Relaxed structures from a DFT study of the Au vacancy at the intrinsic stacking fault on (111) in Au (Fm-3m)

They can include metastable forms, forms that only their symmetry keeps from distorting, and reference structures, such as a clean host or a free molecule. Many lattices were held, and may come from another functional. Learned potentials proposed many of the starting structures, and made any amorphous part.

A periodic cell with the fault and a point defect at one site (131 Au atoms), relaxed in r2SCAN:
131
Lattice="8.7537 -5.054 0 0 10.108 0 0 0 26.2549" pbc="T T T"
Au 5.837 -3.371 2.369
Au 1.459 -0.842 2.373
Au 4.377 -0.842 2.367
Au 7.297 -0.843 2.369
Au 0 1.684 2.373
Au 2.917 1.684 2.373
Au 5.834 1.683 2.369
Au 1.459 4.211 2.367
Au 4.375 4.211 2.369
Au 7.295 4.212 2.367
Au -0.001 6.741 2.369
Au 2.918 6.741 2.369
Au 7.296 -4.213 4.76
Au 2.918 -1.683 4.76
Au 5.833 -1.683 4.75
Au 1.459 0.842 4.764
Au 4.376 0.841 4.76
Au 7.295 0.842 4.755
Au 0.001 3.369 4.76
Au 2.917 3.369 4.76
Au 5.838 3.371 4.75
Au 1.459 5.893 4.75
Au 4.377 5.896 4.755
Au 0 8.425 4.76
Au 4.378 -2.526 7.144
Au 7.294 -2.527 7.137
Au 5.835 -0.002 7.144
Au 4.377 2.527 7.137
Au 7.294 2.528 7.144
Au 0.002 5.054 7.144
Au 2.916 5.054 7.144
Au 5.837 5.052 7.144
Au 1.459 7.581 7.137
Au 0.004 0.003 7.157
Au 2.914 0.003 7.157
Au 1.459 2.522 7.157
Au 5.843 -3.369 9.522
Au 4.368 -0.837 9.529
Au 7.298 -0.849 9.522
Au 5.828 1.685 9.522
Au 1.459 4.201 9.529
Au 4.374 4.205 9.522
Au 7.304 4.217 9.529
Au 0.004 6.745 9.522
Au 2.914 6.745 9.522
Au 1.459 -0.81 9.568
Au 0.028 1.668 9.568
Au 2.89 1.668 9.568
Au 7.351 -4.213 11.903
Au 5.838 -1.686 11.902
Au 2.891 -1.635 11.903
Au 4.321 0.841 11.903
Au 7.295 0.842 11.899
Au 0.03 3.321 11.903
Au 2.888 3.321 11.903
Au 5.834 3.368 11.902
Au 1.459 5.899 11.902
Au 4.377 5.896 11.899
Au 0.027 8.473 11.903
Au 5.84 -3.37 14.293
Au 1.459 -0.817 14.253
Au 4.365 -0.836 14.295
Au 7.298 -0.846 14.293
Au 0.022 1.672 14.253
Au 2.896 1.672 14.253
Au 5.831 1.684 14.293
Au 1.459 4.198 14.295
Au 4.374 4.208 14.293
Au 7.306 4.218 14.295
Au 0.002 6.743 14.293
Au 2.916 6.743 14.293
Au 7.298 -4.211 16.688
Au 2.916 -1.682 16.688
Au 5.836 -1.685 16.682
Au 1.459 0.842 16.668
Au 4.374 0.843 16.688
Au 7.295 0.842 16.685
Au 0.001 3.367 16.688
Au 2.917 3.367 16.688
Au 5.836 3.369 16.682
Au 1.459 5.896 16.682
Au 4.377 5.896 16.685
Au 0.002 8.426 16.688
Au 4.377 -2.527 19.073
Au 7.293 -2.526 19.07
Au 0.003 0.002 19.07
Au 2.915 0.002 19.07
Au 5.836 0 19.073
Au 1.459 2.524 19.07
Au 4.379 2.528 19.07
Au 7.294 2.527 19.073
Au 0 5.055 19.073
Au 2.918 5.055 19.073
Au 5.835 5.054 19.073
Au 1.459 7.579 19.07
Au 5.837 -3.37 21.46
Au 1.459 -0.843 21.459
Au 4.377 -0.842 21.458
Au 7.295 -0.843 21.46
Au 0 1.685 21.459
Au 2.918 1.685 21.459
Au 5.835 1.684 21.46
Au 1.459 4.211 21.458
Au 4.376 4.211 21.46
Au 7.295 4.212 21.458
Au 0 6.74 21.46
Au 2.918 6.74 21.46
Au 2.919 -1.685 23.848
Au 5.836 -1.685 23.847
Au 1.459 0.842 23.845
Au 4.377 0.841 23.848
Au 7.295 0.842 23.847
Au 0.001 3.37 23.848
Au 2.917 3.37 23.848
Au 5.836 3.369 23.847
Au 8.753 3.369 23.848
Au 1.459 5.896 23.847
Au 4.377 5.896 23.847
Au 7.294 5.895 23.848
Au 4.377 -2.527 26.236
Au 7.295 -2.527 26.235
Au 0.002 0.001 26.236
Au 2.916 0.001 26.236
Au 5.836 0 26.236
Au 1.459 2.525 26.236
Au 4.376 2.527 26.235
Au 7.294 2.527 26.236
Au 0 5.054 26.236
Au 2.918 5.054 26.236
Au 5.835 5.054 26.236
Au 1.459 7.581 26.235

A periodic cell with the fault and a point defect at one site (131 Au atoms), relaxed in r2SCAN:
131
Lattice="8.7537 -5.054 0 0 10.108 0 0 0 26.2549" pbc="T T T"
Au 5.836 -3.369 2.373
Au 1.458 -0.842 2.376
Au 4.378 -0.842 2.376
Au 7.293 -0.841 2.368
Au 0 1.684 2.376
Au 2.918 1.685 2.378
Au 5.836 1.684 2.376
Au 1.46 4.212 2.376
Au 4.376 4.212 2.376
Au 7.297 4.213 2.368
Au 0 6.739 2.373
Au 2.918 6.736 2.368
Au 5.837 -1.683 4.761
Au 8.753 -1.684 4.754
Au 1.463 0.845 4.769
Au 4.373 0.845 4.769
Au 7.294 0.841 4.761
Au 2.918 3.365 4.769
Au 5.837 3.37 4.754
Au 8.753 3.371 4.761
Au 1.461 5.897 4.761
Au 4.375 5.897 4.761
Au 7.295 5.895 4.761
Au 2.918 8.422 4.754
Au 4.372 -2.52 7.142
Au 7.303 -2.527 7.142
Au 0.012 0.007 7.146
Au 5.824 0.007 7.146
Au 7.286 2.527 7.142
Au 0.004 5.046 7.142
Au 2.918 5.041 7.146
Au 5.832 5.046 7.142
Au 1.464 7.588 7.142
Au 2.918 0.034 7.181
Au 1.488 2.51 7.181
Au 4.348 2.51 7.181
Au 5.836 -3.369 9.506
Au 1.487 -0.794 9.509
Au 4.349 -0.794 9.509
Au 7.296 -0.843 9.508
Au 0.056 1.685 9.509
Au 5.78 1.685 9.509
Au 1.487 4.163 9.509
Au 4.349 4.163 9.509
Au 7.294 4.211 9.508
Au 0 6.739 9.506
Au 2.918 6.74 9.508
Au 7.301 -4.211 11.883
Au 2.918 -1.67 11.887
Au 5.832 -1.679 11.883
Au 7.288 0.843 11.883
Au 1.482 0.856 11.85
Au 4.354 0.856 11.85
Au 2.918 3.342 11.85
Au 0.012 3.362 11.887
Au 5.824 3.362 11.887
Au 1.461 5.89 11.883
Au 4.375 5.89 11.883
Au 0.004 8.428 11.883
Au 5.836 -3.369 14.289
Au 1.461 -0.842 14.295
Au 4.375 -0.842 14.295
Au 7.293 -0.841 14.29
Au 0.001 1.686 14.295
Au 2.918 1.685 14.279
Au 5.834 1.686 14.295
Au 1.459 4.21 14.295
Au 4.377 4.21 14.295
Au 7.296 4.213 14.29
Au 0 6.739 14.289
Au 2.918 6.737 14.29
Au 7.294 -4.212 16.689
Au 2.918 -1.685 16.693
Au 5.836 -1.685 16.689
Au 1.461 0.843 16.689
Au 4.375 0.843 16.689
Au 7.295 0.842 16.689
Au -0.001 3.37 16.693
Au 2.918 3.367 16.689
Au 5.836 3.37 16.693
Au 1.459 5.897 16.689
Au 4.377 5.897 16.689
Au 0 8.423 16.689
Au 4.377 -2.527 19.078
Au 7.295 -2.527 19.078
Au 0 0 19.076
Au 2.918 0 19.078
Au 5.836 0 19.076
Au 1.459 2.527 19.078
Au 4.377 2.527 19.078
Au 7.295 2.527 19.078
Au 0 5.054 19.078
Au 2.918 5.054 19.076
Au 5.836 5.054 19.078
Au 1.459 7.581 19.078
Au 5.836 -3.369 21.465
Au 1.458 -0.843 21.466
Au 4.378 -0.843 21.466
Au 7.295 -0.842 21.465
Au -0.001 1.684 21.466
Au 2.918 1.685 21.465
Au 5.837 1.684 21.466
Au 1.459 4.213 21.466
Au 4.377 4.213 21.466
Au 7.295 4.212 21.465
Au 0 6.739 21.465
Au 2.918 6.739 21.465
Au 7.294 -4.212 23.853
Au 2.918 -1.684 23.852
Au 5.836 -1.685 23.853
Au 1.46 0.843 23.853
Au 4.376 0.843 23.853
Au 7.295 0.842 23.853
Au 0 3.369 23.852
Au 2.918 3.368 23.853
Au 5.835 3.369 23.852
Au 1.459 5.897 23.853
Au 4.377 5.897 23.853
Au 0 8.423 23.853
Au 4.377 -2.526 26.24
Au 7.296 -2.528 26.24
Au 0.001 0 26.239
Au 2.918 0 26.244
Au 5.835 0 26.239
Au 1.459 2.527 26.244
Au 4.377 2.527 26.244
Au 7.294 2.526 26.24
Au 0.001 5.054 26.24
Au 2.918 5.053 26.239
Au 5.834 5.054 26.24
Au 1.459 7.582 26.24

A periodic cell with the fault and a point defect at one site (131 Au atoms), relaxed in r2SCAN:
131
Lattice="8.7537 -5.054 0 0 10.108 0 0 0 26.2549" pbc="T T T"
Au 5.835 -3.369 2.372
Au 1.455 -0.84 2.387
Au 4.376 -0.844 2.379
Au 7.296 -0.842 2.379
Au 0 1.68 2.387
Au 2.919 1.685 2.372
Au 5.835 1.686 2.379
Au 1.457 4.212 2.379
Au 4.378 4.21 2.379
Au 7.299 4.214 2.387
Au 0 6.737 2.372
Au 2.919 6.74 2.379
Au 7.324 -4.228 4.798
Au 2.907 -1.678 4.764
Au 5.84 -1.692 4.76
Au 1.43 0.826 4.798
Au 4.368 0.843 4.76
Au 7.299 0.849 4.76
Au 0 3.356 4.764
Au 2.914 3.362 4.76
Au 5.847 3.376 4.764
Au 1.455 5.903 4.76
Au 4.385 5.897 4.76
Au 0 8.457 4.798
Au 7.323 -2.575 7.127
Au 4.377 -2.527 7.127
Au 2.862 0 7.127
Au 5.836 0 7.127
Au 1.431 2.479 7.127
Au 4.377 2.527 7.127
Au 7.323 2.576 7.127
Au 0 5.054 7.127
Au 2.918 5.054 7.127
Au 5.892 5.054 7.127
Au 1.431 7.629 7.127
Au 5.848 -3.376 9.489
Au 1.43 -0.825 9.456
Au 4.369 -0.843 9.493
Au 7.299 -0.849 9.493
Au 0 1.651 9.456
Au 2.906 1.678 9.489
Au 5.839 1.692 9.493
Au 1.455 4.205 9.493
Au 4.385 4.211 9.493
Au 7.324 4.229 9.456
Au 2.914 6.746 9.493
Au 0 6.752 9.489
Au 7.299 -4.214 11.877
Au 2.921 -1.686 11.892
Au 5.837 -1.686 11.884
Au 1.455 0.84 11.877
Au 4.376 0.842 11.884
Au 7.295 0.843 11.884
Au 0 3.373 11.892
Au 2.917 3.368 11.884
Au 5.833 3.367 11.892
Au 1.458 5.897 11.884
Au 4.378 5.896 11.884
Au 0 8.428 11.877
Au 5.837 -3.37 14.294
Au 1.458 -0.842 14.295
Au 4.377 -0.84 14.299
Au 7.293 -0.843 14.299
Au 0 1.684 14.295
Au 2.917 1.684 14.294
Au 5.837 1.683 14.299
Au 1.461 4.211 14.299
Au 4.376 4.214 14.299
Au 7.295 4.212 14.295
Au 0 6.74 14.294
Au 2.916 6.737 14.299
Au 7.295 -4.212 16.694
Au 2.917 -1.684 16.693
Au 5.836 -1.685 16.695
Au 1.459 0.842 16.694
Au 4.376 0.843 16.695
Au 7.295 0.843 16.695
Au 0 3.369 16.693
Au 2.918 3.369 16.695
Au 5.836 3.37 16.693
Au 1.458 5.897 16.695
Au 4.377 5.897 16.695
Au 0 8.423 16.694
Au 4.377 -2.527 19.082
Au 7.295 -2.526 19.083
Au 0 0 19.081
Au 2.918 -0.001 19.083
Au 5.836 0 19.081
Au 1.459 2.528 19.083
Au 4.377 2.527 19.082
Au 7.294 2.527 19.083
Au 0 5.054 19.082
Au 2.918 5.054 19.081
Au 5.835 5.053 19.083
Au 1.46 7.581 19.083
Au 5.836 -3.369 21.469
Au 1.458 -0.842 21.47
Au 4.377 -0.842 21.47
Au 7.294 -0.842 21.47
Au 0 1.684 21.47
Au 2.918 1.685 21.469
Au 5.836 1.684 21.47
Au 1.459 4.212 21.47
Au 4.376 4.212 21.47
Au 7.296 4.212 21.47
Au 0 6.739 21.469
Au 2.918 6.738 21.47
Au 7.295 -4.212 23.86
Au 2.917 -1.684 23.856
Au 5.837 -1.685 23.857
Au 1.459 0.842 23.86
Au 4.376 0.841 23.857
Au 7.294 0.844 23.857
Au 0 3.368 23.856
Au 2.917 3.369 23.857
Au 5.837 3.37 23.856
Au 1.459 5.898 23.857
Au 4.378 5.895 23.857
Au 0 8.423 23.86
Au 4.375 -2.526 26.24
Au 7.296 -2.527 26.248
Au 0 0 26.25
Au 2.918 -0.001 26.248
Au 5.836 0 26.245
Au 1.458 2.527 26.248
Au 4.379 2.528 26.24
Au 7.294 2.528 26.248
Au 0 5.052 26.24
Au 2.918 5.054 26.245
Au 5.836 5.053 26.248
Au 1.46 7.582 26.248

A periodic cell with the fault and a point defect at one site (131 Au atoms), relaxed in r2SCAN:
131
Lattice="8.7537 -5.054 0 0 10.108 0 0 0 26.2549" pbc="T T T"
Au 0.011 0.007 -0.001
Au 2.918 0.033 0.032
Au 5.824 0.007 -0.001
Au 1.488 2.51 0.032
Au 4.348 2.51 0.032
Au 2.918 5.041 -0.001
Au 5.836 -3.369 2.361
Au 1.487 -0.794 2.361
Au 4.349 -0.794 2.361
Au 7.295 -0.842 2.361
Au 0.056 1.685 2.361
Au 5.78 1.685 2.361
Au 1.487 4.163 2.361
Au 4.349 4.163 2.361
Au 7.295 4.212 2.361
Au 0 6.739 2.361
Au 2.918 6.739 2.361
Au 7.303 -4.212 4.728
Au 2.918 -1.672 4.724
Au 5.832 -1.677 4.728
Au 7.287 0.842 4.728
Au 1.488 0.859 4.691
Au 4.348 0.859 4.691
Au 2.918 3.336 4.691
Au 0.011 3.363 4.724
Au 5.824 3.363 4.724
Au 1.463 5.889 4.728
Au 4.372 5.889 4.728
Au 0.004 8.431 4.728
Au 7.295 -2.526 7.109
Au 2.918 0.004 7.101
Au 5.837 -0.001 7.116
Au 8.753 -0.001 7.109
Au 1.463 2.525 7.101
Au 4.373 2.525 7.101
Au 7.294 2.528 7.109
Au 2.918 5.055 7.116
Au 5.837 5.053 7.109
Au 8.753 5.053 7.116
Au 1.461 7.581 7.109
Au 4.375 7.581 7.109
Au 5.836 -3.369 9.498
Au 1.46 -0.843 9.494
Au 4.376 -0.843 9.494
Au 7.297 -0.844 9.502
Au 0 1.686 9.494
Au 2.918 1.685 9.493
Au 5.836 1.686 9.494
Au 1.458 4.211 9.494
Au 4.378 4.211 9.494
Au 7.293 4.21 9.502
Au 0 6.739 9.498
Au 2.918 6.741 9.502
Au 7.296 -4.211 11.895
Au 2.918 -1.684 11.896
Au 5.835 -1.684 11.895
Au 1.459 0.842 11.892
Au 4.377 0.842 11.892
Au 7.294 0.843 11.895
Au 0.001 3.369 11.896
Au 2.918 3.369 11.892
Au 5.835 3.369 11.896
Au 1.459 5.895 11.895
Au 4.377 5.895 11.895
Au 0.001 8.424 11.895
Au 5.836 -3.369 14.306
Au 1.458 -0.842 14.307
Au 4.378 -0.842 14.307
Au 7.296 -0.843 14.307
Au 0 1.684 14.307
Au 2.918 1.685 14.305
Au 5.836 1.684 14.307
Au 1.46 4.213 14.307
Au 4.376 4.213 14.307
Au 7.294 4.211 14.307
Au 0 6.739 14.306
Au 2.918 6.74 14.307
Au 7.294 -4.212 16.705
Au 2.918 -1.684 16.704
Au 5.836 -1.685 16.705
Au 1.46 0.843 16.705
Au 4.376 0.843 16.705
Au 7.295 0.842 16.705
Au 0 3.369 16.704
Au 2.918 3.368 16.705
Au 5.836 3.369 16.704
Au 1.459 5.897 16.705
Au 4.377 5.897 16.705
Au 0 8.423 16.705
Au 4.377 -2.526 19.092
Au 7.296 -2.528 19.092
Au 0.001 0 19.091
Au 2.918 0 19.095
Au 5.835 0 19.091
Au 1.459 2.527 19.095
Au 4.377 2.527 19.095
Au 7.294 2.526 19.092
Au 0.001 5.053 19.092
Au 2.918 5.053 19.091
Au 5.835 5.053 19.092
Au 1.459 7.582 19.092
Au 5.836 -3.369 21.479
Au 1.458 -0.842 21.483
Au 4.378 -0.842 21.483
Au 7.293 -0.841 21.474
Au 0 1.684 21.483
Au 2.918 1.685 21.484
Au 5.836 1.684 21.483
Au 1.46 4.212 21.483
Au 4.376 4.212 21.483
Au 7.297 4.213 21.474
Au 0 6.739 21.479
Au 2.918 6.736 21.474
Au 5.837 -1.683 23.868
Au 8.753 -1.684 23.861
Au 1.463 0.845 23.876
Au 4.373 0.845 23.876
Au 7.294 0.841 23.868
Au 2.918 3.365 23.876
Au 5.837 3.37 23.861
Au 8.753 3.371 23.868
Au 1.461 5.896 23.868
Au 4.375 5.896 23.868
Au 7.295 5.895 23.868
Au 2.918 8.422 23.861
Au 4.372 -2.52 26.249
Au 7.303 -2.527 26.249
Au 7.287 2.527 26.249
Au 0.004 5.047 26.249
Au 5.832 5.047 26.249
Au 1.463 7.588 26.249

A periodic cell with the fault and a point defect at one site (131 Au atoms), relaxed in r2SCAN:
131
Lattice="8.7537 -5.054 0 0 10.108 0 0 0 26.2549" pbc="T T T"
Au 5.847 -3.376 2.341
Au 1.43 -0.825 2.307
Au 4.368 -0.843 2.345
Au 7.299 -0.849 2.345
Au 0 1.651 2.307
Au 2.907 1.678 2.341
Au 5.84 1.692 2.345
Au 1.454 4.205 2.345
Au 4.385 4.211 2.345
Au 7.324 4.229 2.307
Au 2.914 6.746 2.345
Au 0 6.752 2.341
Au 7.299 -4.214 4.718
Au 2.919 -1.685 4.733
Au 5.835 -1.686 4.726
Au 1.455 0.84 4.718
Au 4.376 0.844 4.726
Au 7.296 0.842 4.726
Au 0 3.371 4.733
Au 2.919 3.368 4.726
Au 5.835 3.369 4.733
Au 1.457 5.896 4.726
Au 4.378 5.898 4.726
Au 0 8.428 4.718
Au 4.379 -2.528 7.12
Au 7.294 -2.528 7.112
Au 0 0 7.11
Au 2.918 0.001 7.112
Au 5.836 0 7.115
Au 1.46 2.526 7.112
Au 4.375 2.526 7.12
Au 7.296 2.527 7.112
Au 0 5.056 7.12
Au 2.918 5.054 7.115
Au 5.836 5.055 7.112
Au 1.458 7.581 7.112
Au 5.837 -3.37 9.503
Au 1.459 -0.842 9.499
Au 4.376 -0.841 9.502
Au 7.295 -0.844 9.502
Au 0 1.684 9.499
Au 2.917 1.684 9.503
Au 5.837 1.685 9.502
Au 1.459 4.21 9.502
Au 4.378 4.213 9.502
Au 7.295 4.212 9.499
Au 0 6.74 9.503
Au 2.917 6.739 9.502
Au 7.295 -4.212 11.9
Au 2.918 -1.685 11.901
Au 5.836 -1.684 11.9
Au 1.458 0.842 11.9
Au 4.377 0.842 11.9
Au 7.294 0.842 11.9
Au 0 3.369 11.901
Au 2.918 3.37 11.9
Au 5.836 3.369 11.901
Au 1.46 5.896 11.9
Au 4.376 5.896 11.9
Au 0 8.424 11.9
Au 5.836 -3.369 14.31
Au 1.458 -0.842 14.312
Au 4.377 -0.842 14.312
Au 7.294 -0.842 14.312
Au 0 1.684 14.312
Au 2.918 1.685 14.31
Au 5.836 1.684 14.312
Au 1.46 4.212 14.312
Au 4.376 4.212 14.312
Au 7.295 4.212 14.312
Au 0 6.739 14.31
Au 2.918 6.738 14.312
Au 7.295 -4.212 16.712
Au 2.917 -1.684 16.708
Au 5.837 -1.685 16.71
Au 1.459 0.842 16.712
Au 4.376 0.841 16.71
Au 7.295 0.844 16.71
Au 0 3.368 16.708
Au 2.917 3.369 16.71
Au 5.837 3.37 16.708
Au 1.459 5.898 16.71
Au 4.378 5.895 16.71
Au 0 8.423 16.712
Au 4.375 -2.526 19.092
Au 7.296 -2.527 19.1
Au 0 0 19.102
Au 2.918 -0.001 19.1
Au 5.836 0 19.096
Au 1.458 2.527 19.1
Au 4.379 2.528 19.092
Au 7.294 2.528 19.1
Au 0 5.052 19.092
Au 2.918 5.054 19.096
Au 5.836 5.053 19.1
Au 1.46 7.582 19.1
Au 5.835 -3.369 21.478
Au 1.455 -0.84 21.493
Au 4.376 -0.844 21.485
Au 7.296 -0.842 21.485
Au 0 1.68 21.493
Au 2.919 1.685 21.478
Au 5.835 1.686 21.485
Au 1.457 4.212 21.485
Au 4.378 4.21 21.485
Au 7.299 4.214 21.493
Au 0 6.737 21.478
Au 2.919 6.74 21.485
Au 7.324 -4.229 23.904
Au 2.907 -1.678 23.871
Au 5.84 -1.692 23.866
Au 1.43 0.825 23.904
Au 4.368 0.843 23.866
Au 7.299 0.849 23.866
Au 0 3.356 23.871
Au 2.914 3.362 23.866
Au 5.847 3.376 23.871
Au 1.454 5.903 23.866
Au 4.385 5.897 23.866
Au 0 8.457 23.904
Au 7.323 -2.576 26.233
Au 4.377 -2.527 26.233
Au 2.862 0 26.233
Au 5.836 0 26.233
Au 1.431 2.478 26.233
Au 4.377 2.527 26.233
Au 7.323 2.576 26.233
Au 0 5.054 26.233
Au 2.918 5.054 26.233
Au 5.892 5.054 26.233
Au 1.431 7.63 26.233
